Relaxed point defects in Sc5Cu2Sb (I4/mcm)

Each is one defect in a periodic cell, named by the atoms that it adds and removes. Nearby atoms may have rearranged, and its site needn't be the most stable one. Unless it was free, the lattice is the bulk crystal's, which may come from another functional.

One Sc vacancy (Cu16Sb8Sc39), relaxed in r2SCAN:
63
Lattice="-7.3905 -7.3905 0 7.3905 -7.3905 0 0 0 11.9878" pbc="T T T"
Cu 0.999 -11.953 0
Cu -0.983 -10.132 0
Cu -4.562 -8.389 0
Cu 2.741 -8.374 0
Sc 0 -7.39 0
Cu -2.741 -6.407 0
Cu 4.562 -6.392 0
Cu 0.983 -4.649 0
Sc -3.695 -3.695 0
Sc 3.695 -3.695 0
Cu -0.999 -2.828 0
Sc -1.118 -12.298 1.675
Sc 1.126 -9.93 1.709
Sc -2.54 -8.516 1.709
Sc 4.908 -8.508 1.675
Sc -4.908 -6.273 1.675
Sc 2.54 -6.265 1.709
Sc -1.126 -4.851 1.709
Sc 1.118 -2.483 1.675
Sb 0 -7.39 3.005
Sb -3.695 -3.695 2.989
Sb 3.695 -3.695 2.989
Sb 0 0 3.003
Sc 1.148 -12.244 4.309
Sc -1.157 -9.947 4.312
Sc -4.854 -8.538 4.309
Sc 2.556 -8.548 4.312
Sc -2.556 -6.233 4.312
Sc 4.854 -6.243 4.309
Sc 1.157 -4.834 4.312
Sc -1.148 -2.537 4.309
Cu -0.966 -12.052 5.994
Cu 0.961 -10.123 5.994
Cu -2.732 -8.352 5.994
Cu 4.661 -8.356 5.994
Sc 0 -7.39 5.994
Cu -4.661 -6.425 5.994
Cu 2.732 -6.429 5.994
Cu -0.961 -4.658 5.994
Sc -3.695 -3.695 5.994
Sc 3.695 -3.695 5.994
Cu 0.966 -2.729 5.994
Sc 0 0 5.994
Sc 1.148 -12.244 7.679
Sc -1.157 -9.947 7.676
Sc -4.854 -8.538 7.679
Sc 2.556 -8.548 7.676
Sc -2.556 -6.233 7.676
Sc 4.854 -6.243 7.679
Sc 1.157 -4.834 7.676
Sc -1.148 -2.537 7.679
Sb 0 -7.39 8.982
Sb -3.695 -3.695 8.999
Sb 3.695 -3.695 8.999
Sb 0 0 8.984
Sc -1.118 -12.298 10.313
Sc 1.126 -9.93 10.279
Sc -2.54 -8.516 10.279
Sc 4.908 -8.508 10.313
Sc -4.908 -6.273 10.313
Sc 2.54 -6.265 10.279
Sc -1.126 -4.851 10.279
Sc 1.118 -2.483 10.313

One Cu vacancy (Cu15Sb8Sc40), relaxed in r2SCAN:
63
Lattice="-7.3905 -7.3905 0 7.3905 -7.3905 0 0 0 11.9878" pbc="T T T"
Sc -0.009 -14.765 0
Cu 0.977 -12.019 0
Sc -3.679 -11.095 0
Cu -0.934 -10.109 0
Cu -4.666 -8.361 0
Sc -0.101 -7.387 0
Cu -2.743 -6.438 0
Cu 4.707 -6.379 0
Cu 0.985 -4.711 0
Sc -3.691 -3.796 0
Cu -1.016 -2.71 0
Sc -1.141 -12.227 1.707
Sc 1.118 -9.968 1.722
Sc -2.564 -8.551 1.692
Sc 4.845 -8.519 1.673
Sc -4.856 -6.259 1.692
Sc 2.567 -6.241 1.673
Sc -1.131 -4.826 1.684
Sc 1.155 -2.541 1.664
Sb 3.684 -11.056 2.983
Sb 0.03 -7.402 2.983
Sb 3.687 -3.7 2.997
Sb -0.005 -0.008 2.997
Sc 1.144 -12.234 4.314
Sc -1.148 -9.942 4.314
Sc -4.843 -8.538 4.321
Sc 2.553 -8.533 4.326
Sc 4.832 -6.253 4.301
Sc -2.538 -6.234 4.305
Sc 1.148 -4.844 4.309
Sc -1.149 -2.547 4.309
Cu -0.973 -12.059 5.994
Sc 3.69 -11.085 5.994
Cu 0.965 -10.121 5.994
Cu 4.666 -8.359 5.994
Cu -2.723 -8.348 5.994
Sc 0.001 -7.395 5.994
Sc 7.384 -7.388 5.994
Cu -4.653 -6.418 5.994
Cu 2.727 -6.42 5.994
Cu -0.966 -4.662 5.994
Sc 3.698 -3.701 5.994
Cu 0.963 -2.732 5.994
Sc 1.144 -12.234 7.674
Sc -1.148 -9.942 7.674
Sc -4.843 -8.538 7.667
Sc 2.553 -8.533 7.661
Sc 4.832 -6.253 7.686
Sc -2.538 -6.234 7.683
Sc 1.148 -4.844 7.679
Sc -1.149 -2.547 7.679
Sb 3.684 -11.056 9.005
Sb 0.03 -7.402 9.005
Sb 3.687 -3.7 8.99
Sb -0.005 -0.008 8.99
Sc -1.141 -12.227 10.281
Sc 1.118 -9.968 10.265
Sc -2.564 -8.551 10.296
Sc 4.845 -8.519 10.315
Sc -4.856 -6.259 10.296
Sc 2.567 -6.241 10.315
Sc -1.131 -4.826 10.304
Sc 1.155 -2.541 10.324

One Sb vacancy (Cu16Sb7Sc40), relaxed in r2SCAN:
63
Lattice="-7.3905 -7.3905 0 7.3905 -7.3905 0 0 0 11.9878" pbc="T T T"
Cu -0.97 -10.125 0.004
Cu 2.735 -8.36 0.004
Cu -2.735 -6.421 0.004
Cu 0.97 -4.656 0.004
Sc -3.695 -3.695 0.009
Sc 3.695 -3.695 0.009
Cu 0.953 -12.076 0.06
Cu -4.686 -8.343 0.06
Cu 4.686 -6.438 0.06
Cu -0.953 -2.705 0.06
Sc 0 0 0.09
Sc -1.165 -12.22 1.7
Sc 1.148 -9.933 1.685
Sc 4.829 -8.555 1.7
Sc -2.542 -8.538 1.685
Sc -4.829 -6.226 1.7
Sc 2.542 -6.243 1.685
Sc -1.148 -4.848 1.685
Sc 1.165 -2.561 1.7
Sb 0 -7.39 2.997
Sb -3.695 -3.695 2.997
Sb 3.695 -3.695 2.997
Sc 1.165 -12.22 4.294
Sc -1.148 -9.933 4.309
Sc -4.829 -8.555 4.294
Sc 2.542 -8.538 4.309
Sc -2.542 -6.243 4.309
Sc 4.829 -6.226 4.294
Sc 1.148 -4.848 4.309
Sc -1.165 -2.561 4.294
Cu -0.953 -12.076 5.934
Cu 4.686 -8.343 5.934
Cu -4.686 -6.438 5.934
Cu 0.953 -2.705 5.934
Sc 0 0 5.904
Cu 0.97 -10.125 5.989
Cu -2.735 -8.36 5.989
Sc 0 -7.39 6.003
Cu 2.735 -6.421 5.989
Cu -0.97 -4.656 5.989
Sc -3.695 -3.695 5.985
Sc 3.695 -3.695 5.985
Sc 1.146 -12.257 7.652
Sc -1.148 -9.953 7.665
Sc -4.867 -8.537 7.652
Sc 2.562 -8.539 7.665
Sc -2.562 -6.242 7.665
Sc 4.867 -6.244 7.652
Sc 1.148 -4.828 7.665
Sc -1.146 -2.524 7.652
Sb 0 -7.39 8.991
Sb -3.695 -3.695 8.991
Sb 3.695 -3.695 8.991
Sb 0 0 8.991
Sc -1.146 -12.257 10.33
Sc 1.148 -9.953 10.317
Sc -2.562 -8.539 10.317
Sc 4.867 -8.537 10.33
Sc -4.867 -6.244 10.33
Sc 2.562 -6.242 10.317
Sc -1.148 -4.828 10.317
Sc 1.146 -2.524 10.33
Sc 0 -7.39 11.978
